Relaxed structures: Pmc21 AlInN2(110) [wurtzite (10-10)] on I4/mmm Bi2O2Se(112)

1 cell of AlInN2(110) on 1 of Bi2O2Se(112), with [001] along [1-10]; the film is strained by +2.3% and +1.0% in the plane and −1.0% along its normal. The learned potential PET-MAD placed the film on the substrate, for up to three pairs of terminations. DFT then relaxed up to 6 Å on each side of the interface, with the rest of the substrate held and the rest of the film rigid, and the same atoms of each slab alone.

The interface (14 Al, 18 Bi, 14 In, 28 N, 18 O and 9 Se atoms), relaxed in r2SCAN+rVV10:
101
Lattice="5.4935 0 0 0 6.7008 0 0 0 53.76" pbc="T T F"
Bi 2.745 0.804 6.628
Se 5.486 2.231 6.989
O 1.435 5.794 6.966
O 4.054 5.794 6.965
Bi 2.744 4.15 7.6
Bi 5.492 6.309 8.552
Se 2.746 1.183 9.353
O 1.396 4.517 9.371
O 4.093 4.517 9.369
Bi 0.001 2.854 10.055
Bi 2.747 5.119 11.15
Se 0 0.055 11.886
O 1.373 3.405 11.886
O 4.12 3.405 11.886
Bi 2.747 1.692 12.621
Bi 0 3.993 13.655
O 1.373 2.279 14.391
O 4.12 2.279 14.391
Se 2.747 5.63 14.391
Bi 0 0.566 15.127
Bi 2.747 2.867 16.161
O 1.373 1.153 16.896
O 4.12 1.153 16.896
Se 0 4.504 16.896
Bi 2.747 6.141 17.632
Bi 0 1.741 18.666
O 1.373 0.027 19.402
O 4.12 0.027 19.402
Se 2.747 3.378 19.402
Bi 0 5.015 20.138
Bi 2.747 0.615 21.172
Se 0 2.252 21.907
O 1.373 5.602 21.907
O 4.12 5.602 21.907
Bi 2.811 3.92 22.721
Bi 0.034 6.303 23.589
Se 2.667 1.116 24.316
O 1.396 4.618 24.416
O 4.119 4.509 24.521
Bi 0.214 2.967 25.477
Bi 2.748 5.431 26.061
O 1.912 3.478 26.704
Se 0.111 6.627 26.746
Bi 2.947 1.848 27.65
O 4.774 3.089 27.734
In 0.223 6.296 29.342
Al 0.109 2.922 29.376
N 2.023 2.643 29.48
N 2.343 6.418 29.527
N 4.771 1.394 30.159
In 2.909 4.508 30.227
N 5.114 4.475 30.355
Al 2.879 1.214 30.473
In 0.163 1.26 32.16
Al 0.179 4.534 32.2
N 2.359 1.337 32.262
N 2.083 4.376 32.25
N 4.826 3.044 33.019
Al 2.92 2.931 33.131
In 2.912 6.142 33.152
N 5.125 6.116 33.182
In 0.175 2.91 34.988
N 2.381 2.982 34.958
Al 0.171 6.199 35.047
N 2.078 6.077 35.131
Al 2.919 4.568 35.935
N 4.825 4.688 35.852
N 5.129 1.085 36.024
In 2.921 1.155 35.992
In 0.175 4.556 37.816
N 2.381 4.628 37.786
Al 0.171 1.144 37.875
N 2.078 1.022 37.959
N 4.825 6.334 38.68
In 2.921 2.801 38.82
Al 2.919 6.214 38.763
N 5.129 2.731 38.852
In 0.175 6.202 40.645
N 2.381 6.274 40.614
Al 0.171 2.79 40.703
N 2.078 2.668 40.787
N 4.825 1.279 41.508
Al 2.919 1.159 41.592
In 2.921 4.447 41.648
N 5.129 4.377 41.68
N 2.358 1.232 43.443
In 0.142 1.167 43.506
Al 0.158 4.425 43.525
N 2.074 4.313 43.617
Al 2.922 2.805 44.379
N 4.813 2.948 44.352
In 2.925 6.104 44.413
N 5.126 6.004 44.468
N 2.305 2.862 46.255
In 0.112 2.86 46.416
Al 0.11 6.066 46.388
N 2.032 5.961 46.484
Al 3.014 4.454 46.882
In 3.015 1.031 47.12
N 5.057 0.97 47.129
N 4.755 4.617 47.154

The strained slab of Pmc21 AlInN2(110) [wurtzite (10-10)] alone (14 Al, 14 In and 28 N atoms), relaxed in r2SCAN+rVV10:
56
Lattice="5.4935 0 0 0 6.7008 0 0 0 30.72" pbc="T T F"
N 2.002 2.726 6.51
In 0.27 6.32 6.549
N 2.314 6.378 6.552
Al 0.265 2.895 6.795
N 4.775 1.385 7.199
Al 2.851 1.285 7.284
In 2.862 4.484 7.254
N 5.054 4.492 7.424
N 2.371 1.348 9.211
In 0.176 1.248 9.259
N 2.057 4.397 9.326
Al 0.168 4.549 9.296
Al 2.897 2.926 10.148
N 4.812 3.041 10.057
N 5.102 6.121 10.238
In 2.885 6.179 10.166
In 0.17 2.905 12.029
N 2.376 2.977 11.998
Al 0.167 6.193 12.088
N 2.074 6.072 12.172
N 4.82 4.683 12.892
In 2.917 1.15 13.033
Al 2.914 4.563 12.976
N 5.125 1.08 13.064
N 2.376 4.623 14.826
Al 0.167 1.139 14.916
In 0.17 4.551 14.857
N 2.074 1.017 15
N 4.82 6.329 15.721
Al 2.914 6.209 15.804
N 5.125 2.726 15.892
In 2.917 2.796 15.861
Al 0.167 2.784 17.744
In 0.17 6.197 17.685
N 2.376 6.269 17.655
N 2.074 2.663 17.828
N 4.82 1.274 18.549
Al 2.914 1.154 18.632
In 2.917 4.441 18.689
N 5.125 4.372 18.721
In 0.138 1.162 20.546
N 2.354 1.227 20.484
Al 0.153 4.42 20.566
N 2.069 4.308 20.658
Al 2.917 2.8 21.42
N 4.808 2.943 21.393
N 5.121 5.999 21.508
In 2.921 6.099 21.453
N 2.3 2.857 23.295
Al 0.105 6.061 23.428
In 0.107 2.854 23.456
N 2.027 5.956 23.525
Al 3.01 4.449 23.923
In 3.01 1.026 24.161
N 5.053 0.965 24.17
N 4.75 4.612 24.195
